Relaxed surfaces of ScIr4In4 (P-3m1)

Miller indices refer to the conventional cell with roughly a = 4.5 Å, c = 27.7 Å. A slab's termination, or an adsorbate's site, needn't be the most stable one. Unless it was free, the lattice is the bulk crystal's, which may come from another functional.

A (0001) slab (12 In, 12 Ir and 3 Sc atoms), relaxed in RPBE:
27
Lattice="4.6004 0 0 -2.3002 3.984 0 0 0 41.1498" pbc="T T F"
In 0 2.656 7.589
Ir 2.3 1.328 8.4
In 0 0 9.35
In 2.3 1.328 11.116
Ir 0 0 12.173
In 0 2.656 12.994
Ir 2.3 1.328 13.969
Sc 0 0 14.916
Ir 0 2.656 15.881
In 2.3 1.328 16.754
Ir 0 0 17.761
In 0 2.656 18.725
Ir 2.3 1.328 19.615
Sc 0 0 20.575
Ir 0 2.656 21.534
In 2.3 1.328 22.425
Ir 0 0 23.389
In 0 2.656 24.396
Ir 2.3 1.328 25.269
Sc 0 0 26.234
Ir 0 2.656 27.181
In 2.3 1.328 28.156
Ir 0 0 28.976
In 0 2.656 30.033
In 0 0 31.8
Ir 0 2.656 32.75
In 2.3 1.328 33.561

A (0001) slab with H added as an adsorbate (1 H, 36 In, 36 Ir and 9 Sc atoms), relaxed in RPBE with the first 72 atoms held:
82
Lattice="0 7.9681 0 -6.9006 3.984 0 0 0 41.1498" pbc="T T F"
In -4.6 2.656 6.339
In 0 2.656 6.339
In -2.3 6.64 6.339
Ir -2.3 1.328 7.15
Ir -4.6 5.312 7.15
Ir 0 5.312 7.15
In 0 0 8.1
In -2.3 3.984 8.1
In -4.6 7.968 8.1
In -2.3 1.328 9.866
In -4.6 5.312 9.866
In 0 5.312 9.866
Ir 0 0 10.923
Ir -2.3 3.984 10.923
Ir -4.6 7.968 10.923
In -4.6 2.656 11.744
In 0 2.656 11.744
In -2.3 6.64 11.744
Ir -2.3 1.328 12.719
Ir -4.6 5.312 12.719
Ir 0 5.312 12.719
Sc 0 0 13.666
Sc -2.3 3.984 13.666
Sc -4.6 7.968 13.666
Ir -4.6 2.656 14.631
Ir 0 2.656 14.631
Ir -2.3 6.64 14.631
In -2.3 1.328 15.504
In -4.6 5.312 15.504
In 0 5.312 15.504
Ir 0 0 16.511
Ir -2.3 3.984 16.511
Ir -4.6 7.968 16.511
In -4.6 2.656 17.475
In 0 2.656 17.475
In -2.3 6.64 17.475
Ir -2.3 1.328 18.365
Ir -4.6 5.312 18.365
Ir 0 5.312 18.365
Sc 0 0 19.325
Sc -2.3 3.984 19.325
Sc -4.6 7.968 19.325
Ir -4.6 2.656 20.284
Ir 0 2.656 20.284
Ir -2.3 6.64 20.284
In -2.3 1.328 21.175
In -4.6 5.312 21.175
In 0 5.312 21.175
Ir 0 0 22.139
Ir -2.3 3.984 22.139
Ir -4.6 7.968 22.139
In -4.6 2.656 23.146
In 0 2.656 23.146
In -2.3 6.64 23.146
Ir -2.3 1.328 24.019
Ir -4.6 5.312 24.019
Ir 0 5.312 24.019
Sc 0 0 24.984
Sc -2.3 3.984 24.984
Sc -4.6 7.968 24.984
Ir -4.6 2.656 25.931
Ir 0 2.656 25.931
Ir -2.3 6.64 25.931
In -2.3 1.328 26.906
In -4.6 5.312 26.906
In 0 5.312 26.906
Ir 0 0 27.726
Ir -2.3 3.984 27.726
Ir -4.6 7.968 27.726
In -4.6 2.656 28.783
In 0 2.656 28.783
In -2.3 6.64 28.783
In 0 0.031 30.553
In -2.273 3.969 30.553
In -4.627 7.953 30.553
Ir -4.6 2.656 31.484
Ir -2.3 6.64 31.484
Ir 0 2.656 31.673
In -4.566 5.292 32.337
In 0 5.351 32.337
In -2.334 9.276 32.337
H 0 2.656 33.303

A (0001) slab with CH3 added as an adsorbate (1 C, 3 H, 36 In, 36 Ir and 9 Sc atoms), relaxed in RPBE with the first 72 atoms held:
85
Lattice="0 7.9681 0 -6.9006 3.984 0 0 0 41.1498" pbc="T T F"
In -4.6 2.656 6.339
In 0 2.656 6.339
In -2.3 6.64 6.339
Ir -2.3 1.328 7.15
Ir -4.6 5.312 7.15
Ir 0 5.312 7.15
In 0 0 8.1
In -2.3 3.984 8.1
In -4.6 7.968 8.1
In -2.3 1.328 9.866
In -4.6 5.312 9.866
In 0 5.312 9.866
Ir 0 0 10.923
Ir -2.3 3.984 10.923
Ir -4.6 7.968 10.923
In -4.6 2.656 11.744
In 0 2.656 11.744
In -2.3 6.64 11.744
Ir -2.3 1.328 12.719
Ir -4.6 5.312 12.719
Ir 0 5.312 12.719
Sc 0 0 13.666
Sc -2.3 3.984 13.666
Sc -4.6 7.968 13.666
Ir -4.6 2.656 14.631
Ir 0 2.656 14.631
Ir -2.3 6.64 14.631
In -2.3 1.328 15.504
In -4.6 5.312 15.504
In 0 5.312 15.504
Ir 0 0 16.511
Ir -2.3 3.984 16.511
Ir -4.6 7.968 16.511
In -4.6 2.656 17.475
In 0 2.656 17.475
In -2.3 6.64 17.475
Ir -2.3 1.328 18.365
Ir -4.6 5.312 18.365
Ir 0 5.312 18.365
Sc 0 0 19.325
Sc -2.3 3.984 19.325
Sc -4.6 7.968 19.325
Ir -4.6 2.656 20.284
Ir 0 2.656 20.284
Ir -2.3 6.64 20.284
In -2.3 1.328 21.175
In -4.6 5.312 21.175
In 0 5.312 21.175
Ir 0 0 22.139
Ir -2.3 3.984 22.139
Ir -4.6 7.968 22.139
In -4.6 2.656 23.146
In 0 2.656 23.146
In -2.3 6.64 23.146
Ir -2.3 1.328 24.019
Ir -4.6 5.312 24.019
Ir 0 5.312 24.019
Sc 0 0 24.984
Sc -2.3 3.984 24.984
Sc -4.6 7.968 24.984
Ir -4.6 2.656 25.931
Ir 0 2.656 25.931
Ir -2.3 6.64 25.931
In -2.3 1.328 26.906
In -4.6 5.312 26.906
In 0 5.312 26.906
Ir 0 0 27.726
Ir -2.3 3.984 27.726
Ir -4.6 7.968 27.726
In -4.6 2.656 28.783
In 0 2.656 28.783
In -2.3 6.64 28.783
In 0 0.084 30.549
In -2.227 3.942 30.549
In -4.674 7.926 30.549
Ir -4.6 2.656 31.464
Ir -2.3 6.64 31.464
Ir 0 2.656 31.826
In -4.51 5.26 32.281
In 0 5.416 32.282
In -2.39 9.244 32.281
C 0 2.653 34
H 0 1.63 34.406
H -0.885 3.163 34.409
H -6.015 7.148 34.409

A (0001) slab with CH3 added as an adsorbate (1 C, 3 H, 36 In, 36 Ir and 9 Sc atoms), relaxed in RPBE with the first 72 atoms held:
85
Lattice="0 7.9681 0 -6.9006 3.984 0 0 0 41.1498" pbc="T T F"
In -4.6 2.656 6.339
In 0 2.656 6.339
In -2.3 6.64 6.339
Ir -2.3 1.328 7.15
Ir -4.6 5.312 7.15
Ir 0 5.312 7.15
In 0 0 8.1
In -2.3 3.984 8.1
In -4.6 7.968 8.1
In -2.3 1.328 9.866
In -4.6 5.312 9.866
In 0 5.312 9.866
Ir 0 0 10.923
Ir -2.3 3.984 10.923
Ir -4.6 7.968 10.923
In -4.6 2.656 11.744
In 0 2.656 11.744
In -2.3 6.64 11.744
Ir -2.3 1.328 12.719
Ir -4.6 5.312 12.719
Ir 0 5.312 12.719
Sc 0 0 13.666
Sc -2.3 3.984 13.666
Sc -4.6 7.968 13.666
Ir -4.6 2.656 14.631
Ir 0 2.656 14.631
Ir -2.3 6.64 14.631
In -2.3 1.328 15.504
In -4.6 5.312 15.504
In 0 5.312 15.504
Ir 0 0 16.511
Ir -2.3 3.984 16.511
Ir -4.6 7.968 16.511
In -4.6 2.656 17.475
In 0 2.656 17.475
In -2.3 6.64 17.475
Ir -2.3 1.328 18.365
Ir -4.6 5.312 18.365
Ir 0 5.312 18.365
Sc 0 0 19.325
Sc -2.3 3.984 19.325
Sc -4.6 7.968 19.325
Ir -4.6 2.656 20.284
Ir 0 2.656 20.284
Ir -2.3 6.64 20.284
In -2.3 1.328 21.175
In -4.6 5.312 21.175
In 0 5.312 21.175
Ir 0 0 22.139
Ir -2.3 3.984 22.139
Ir -4.6 7.968 22.139
In -4.6 2.656 23.146
In 0 2.656 23.146
In -2.3 6.64 23.146
Ir -2.3 1.328 24.019
Ir -4.6 5.312 24.019
Ir 0 5.312 24.019
Sc 0 0 24.984
Sc -2.3 3.984 24.984
Sc -4.6 7.968 24.984
Ir -4.6 2.656 25.931
Ir 0 2.656 25.931
Ir -2.3 6.64 25.931
In -2.3 1.328 26.906
In -4.6 5.312 26.906
In 0 5.312 26.906
Ir 0 0 27.726
Ir -2.3 3.984 27.726
Ir -4.6 7.968 27.726
In -4.6 2.656 28.783
In 0 2.656 28.783
In -2.3 6.64 28.783
In -6.845 4.016 30.57
In -2.356 4.016 30.57
In -4.6 7.904 30.57
Ir -0.017 2.666 31.482
Ir -2.283 6.65 31.482
Ir -4.601 10.605 31.482
In -2.3 1.328 32.303
In 0 5.312 32.305
In -4.6 5.312 32.601
C -4.6 5.312 34.828
H -3.772 4.687 35.183
H -5.556 4.907 35.183
H -4.473 6.342 35.183
